Relaxed structures: Fm-3m MgS(100) on Pnma Ca2Ge(001)

8 cells of MgS(100) on 3 of Ca2Ge(001), with [011] along [100]; the film is strained by +4.0% and −1.2% in the plane and −0.6% along its normal. The learned potential PET-MAD placed the film on the substrate, for up to three pairs of terminations. DFT then relaxed up to 6 Å on each side of the interface, with the rest of the substrate held and the rest of the film rigid, and the same atoms of each slab alone.

The interface (60 Ca, 30 Ge, 56 Mg and 56 S atoms), relaxed in r2SCAN+rVV10:
202
Lattice="0 7.6155 0 -14.4684 0 0 0 0 53.76" pbc="T T F"
Ca -10.851 3.532 7.459
Ca -6.029 3.532 7.459
Ca -1.206 3.532 7.459
Ge -13.266 1.95 8.118
Ge -8.443 1.95 8.118
Ge -3.62 1.95 8.118
Ca -13.272 6.615 8.117
Ca -8.449 6.615 8.117
Ca -3.626 6.615 8.117
Ca -10.854 1.082 9.62
Ca -6.031 1.082 9.62
Ca -1.208 1.082 9.62
Ge -10.86 5.694 9.742
Ge -6.037 5.694 9.742
Ge -1.214 5.694 9.742
Ca -13.264 3.701 10.509
Ca -8.441 3.701 10.509
Ca -3.619 3.701 10.509
Ca -13.26 7.516 11.788
Ca -8.437 7.516 11.788
Ca -3.615 7.516 11.788
Ge -10.851 1.931 12.467
Ge -6.029 1.931 12.467
Ge -1.206 1.931 12.467
Ca -10.851 4.983 12.708
Ca -6.029 4.983 12.708
Ca -1.206 4.983 12.708
Ca -13.263 2.633 14.082
Ca -8.44 2.633 14.082
Ca -3.617 2.633 14.082
Ge -13.263 5.685 14.322
Ge -8.44 5.685 14.322
Ge -3.617 5.685 14.322
Ca -10.851 0.141 15
Ca -6.029 0.141 15
Ca -1.206 0.141 15
Ca -10.851 3.948 16.29
Ca -6.029 3.948 16.29
Ca -1.206 3.948 16.29
Ge -13.263 1.877 16.967
Ge -8.44 1.877 16.967
Ge -3.617 1.877 16.967
Ca -13.263 6.441 17.208
Ca -8.44 6.441 17.208
Ca -3.617 6.441 17.208
Ca -10.851 1.175 18.581
Ca -6.029 1.175 18.581
Ca -1.206 1.175 18.581
Ge -10.851 5.738 18.822
Ge -6.029 5.738 18.822
Ge -1.206 5.738 18.822
Ca -13.263 3.667 19.499
Ca -8.44 3.667 19.499
Ca -3.617 3.667 19.499
Ca -13.263 7.475 20.789
Ca -8.44 7.475 20.789
Ca -3.617 7.475 20.789
Ge -10.851 1.931 21.466
Ge -6.029 1.931 21.466
Ge -1.206 1.931 21.466
Ca -10.851 4.983 21.707
Ca -6.029 4.983 21.707
Ca -1.206 4.983 21.707
Ca -13.263 2.633 23.08
Ca -8.44 2.633 23.08
Ca -3.617 2.633 23.08
Ge -13.263 5.685 23.321
Ge -8.44 5.685 23.321
Ge -3.617 5.685 23.321
Ca -10.836 0.124 24.01
Ca -6.027 0.131 24.006
Ca -1.22 0.123 24.01
Ca -6.026 3.878 25.235
Ca -10.832 3.89 25.29
Ca -1.222 3.888 25.288
Ge -8.437 1.884 25.981
Ge -3.617 1.882 25.978
Ge -13.261 1.931 26.07
Ca -8.446 6.57 26.126
Ca -3.609 6.569 26.124
Ca -13.259 6.536 26.175
Ge -6.026 5.656 27.569
Ge -1.254 5.687 27.645
Ge -10.8 5.692 27.654
Ca -6.027 0.938 27.835
Ca -10.895 1.003 27.787
Ca -1.157 0.999 27.787
Ca -8.35 3.942 28.107
Ca -3.699 3.941 28.103
Ca -13.263 4.026 28.328
Mg -6.007 6.109 30.291
Mg -9.794 6.163 30.29
Mg -2.213 6.157 30.282
S -7.808 0.622 30.545
S -4.198 0.627 30.541
S -11.437 0.557 30.716
S -0.567 0.556 30.709
S -11.518 4.148 30.8
S -7.877 4.245 30.797
S -4.132 4.249 30.797
S -0.486 4.154 30.802
Mg -13.231 6.267 30.852
Mg -6.003 2.417 31.02
Mg -13.237 2.294 31.134
Mg -9.612 2.364 31.061
Mg -2.394 2.367 31.058
Mg -7.797 0.42 33.293
Mg -4.207 0.42 33.29
S -9.632 6.199 33.304
S -6.003 6.203 33.282
S -2.374 6.199 33.304
Mg -11.386 0.445 33.41
Mg -0.619 0.445 33.407
S -6.002 2.385 33.431
Mg -11.419 4.302 33.376
Mg -0.586 4.304 33.377
Mg -7.817 4.358 33.378
Mg -4.188 4.359 33.379
S -13.236 6.206 33.359
S -13.237 2.336 33.51
S -9.608 2.365 33.462
S -2.396 2.367 33.459
S -11.428 0.475 35.968
S -7.811 0.475 35.968
S -4.194 0.475 35.968
S -0.577 0.475 35.968
Mg -13.236 2.379 35.968
Mg -9.619 2.379 35.968
Mg -6.002 2.379 35.968
Mg -2.385 2.379 35.968
S -11.428 4.283 35.968
S -7.811 4.283 35.968
S -4.194 4.283 35.968
S -0.577 4.283 35.968
Mg -13.236 6.187 35.968
Mg -9.619 6.187 35.968
Mg -6.002 6.187 35.968
Mg -2.385 6.187 35.968
Mg -11.428 0.475 38.542
Mg -7.811 0.475 38.542
Mg -4.194 0.475 38.542
Mg -0.577 0.475 38.542
S -13.236 2.379 38.542
S -9.619 2.379 38.542
S -6.002 2.379 38.542
S -2.385 2.379 38.542
Mg -11.428 4.283 38.542
Mg -7.811 4.283 38.542
Mg -4.194 4.283 38.542
Mg -0.577 4.283 38.542
S -13.236 6.187 38.542
S -9.619 6.187 38.542
S -6.002 6.187 38.542
S -2.385 6.187 38.542
S -11.428 0.475 41.117
S -7.811 0.475 41.117
S -4.194 0.475 41.117
S -0.577 0.475 41.117
Mg -13.236 2.379 41.117
Mg -9.619 2.379 41.117
Mg -6.002 2.379 41.117
Mg -2.385 2.379 41.117
S -11.428 4.283 41.117
S -7.811 4.283 41.117
S -4.194 4.283 41.117
S -0.577 4.283 41.117
Mg -13.236 6.187 41.117
Mg -9.619 6.187 41.117
Mg -6.002 6.187 41.117
Mg -2.385 6.187 41.117
Mg -11.428 0.475 43.736
Mg -7.81 0.475 43.736
Mg -4.193 0.475 43.736
Mg -0.576 0.475 43.736
S -13.237 2.376 43.661
S -9.62 2.376 43.661
S -6.003 2.376 43.661
S -2.386 2.376 43.661
Mg -11.428 4.283 43.736
Mg -7.81 4.283 43.736
Mg -4.193 4.283 43.736
Mg -0.576 4.283 43.736
S -13.237 6.183 43.661
S -9.62 6.183 43.661
S -6.003 6.183 43.661
S -2.386 6.183 43.661
Mg -13.24 2.38 46.151
Mg -9.623 2.38 46.151
Mg -6.005 2.38 46.151
Mg -2.388 2.38 46.151
Mg -13.24 6.188 46.151
Mg -9.623 6.188 46.151
Mg -6.005 6.188 46.151
Mg -2.388 6.188 46.151
S -11.43 0.471 46.33
S -7.812 0.471 46.33
S -4.195 0.471 46.33
S -0.578 0.471 46.33
S -11.43 4.279 46.33
S -7.812 4.279 46.33
S -4.195 4.279 46.33
S -0.578 4.279 46.33

The strained slab of Fm-3m MgS(100) alone (56 Mg and 56 S atoms), relaxed in r2SCAN+rVV10:
112
Lattice="0 7.6155 0 -14.4684 0 0 0 0 28.8" pbc="T T F"
S -11.427 0.499 6.598
S -7.807 0.498 6.598
S -4.192 0.499 6.598
S -0.574 0.498 6.598
S -11.425 4.306 6.598
S -7.81 4.307 6.598
S -4.19 4.306 6.598
S -0.576 4.306 6.598
Mg -13.235 2.406 6.782
Mg -9.618 2.404 6.782
Mg -6.001 2.405 6.782
Mg -2.384 2.405 6.782
Mg -13.235 6.212 6.782
Mg -9.618 6.213 6.782
Mg -6 6.211 6.782
Mg -2.383 6.215 6.782
Mg -11.425 0.501 9.206
Mg -7.808 0.502 9.206
Mg -4.191 0.502 9.206
Mg -0.573 0.502 9.207
Mg -11.425 4.309 9.206
Mg -7.808 4.31 9.206
Mg -4.191 4.309 9.206
Mg -0.574 4.309 9.206
S -13.233 2.405 9.269
S -9.617 2.405 9.27
S -5.999 2.405 9.27
S -2.382 2.405 9.269
S -13.233 6.212 9.269
S -9.617 6.212 9.269
S -5.999 6.213 9.269
S -2.382 6.213 9.269
S -11.424 0.504 11.827
S -7.806 0.504 11.827
S -4.189 0.504 11.827
S -0.572 0.504 11.827
Mg -13.232 2.408 11.827
Mg -9.615 2.408 11.827
Mg -5.998 2.408 11.827
Mg -2.381 2.408 11.827
S -11.424 4.312 11.827
S -7.806 4.312 11.827
S -4.189 4.312 11.827
S -0.572 4.312 11.827
Mg -13.232 6.216 11.827
Mg -9.615 6.216 11.827
Mg -5.998 6.216 11.827
Mg -2.381 6.216 11.827
Mg -11.424 0.504 14.401
Mg -7.806 0.504 14.401
Mg -4.189 0.504 14.401
Mg -0.572 0.504 14.401
S -13.232 2.408 14.401
S -9.615 2.408 14.401
S -5.998 2.408 14.401
S -2.381 2.408 14.401
Mg -11.424 4.312 14.401
Mg -7.806 4.312 14.401
Mg -4.189 4.312 14.401
Mg -0.572 4.312 14.401
S -13.232 6.216 14.401
S -9.615 6.216 14.401
S -5.998 6.216 14.401
S -2.381 6.216 14.401
S -11.424 0.504 16.976
S -7.806 0.504 16.976
S -4.189 0.504 16.976
S -0.572 0.504 16.976
Mg -13.232 2.408 16.976
Mg -9.615 2.408 16.976
Mg -5.998 2.408 16.976
Mg -2.381 2.408 16.976
S -11.424 4.312 16.976
S -7.806 4.312 16.976
S -4.189 4.312 16.976
S -0.572 4.312 16.976
Mg -13.232 6.216 16.976
Mg -9.615 6.216 16.976
Mg -5.998 6.216 16.976
Mg -2.381 6.216 16.976
S -13.233 2.405 19.52
S -9.616 2.405 19.52
S -5.999 2.405 19.52
S -2.382 2.405 19.52
S -13.233 6.213 19.52
S -9.616 6.213 19.52
S -5.999 6.213 19.52
S -2.382 6.213 19.52
Mg -11.423 0.504 19.595
Mg -7.806 0.504 19.595
Mg -4.189 0.504 19.595
Mg -0.572 0.504 19.595
Mg -11.423 4.312 19.595
Mg -7.806 4.312 19.595
Mg -4.189 4.312 19.595
Mg -0.572 4.312 19.595
Mg -13.235 2.409 22.01
Mg -9.618 2.409 22.01
Mg -6.001 2.409 22.01
Mg -2.384 2.409 22.01
Mg -13.235 6.217 22.01
Mg -9.618 6.217 22.01
Mg -6.001 6.217 22.01
Mg -2.384 6.217 22.01
S -11.425 0.501 22.189
S -7.808 0.501 22.189
S -4.191 0.501 22.189
S -0.574 0.501 22.189
S -11.425 4.308 22.189
S -7.808 4.308 22.189
S -4.191 4.308 22.189
S -0.574 4.308 22.189
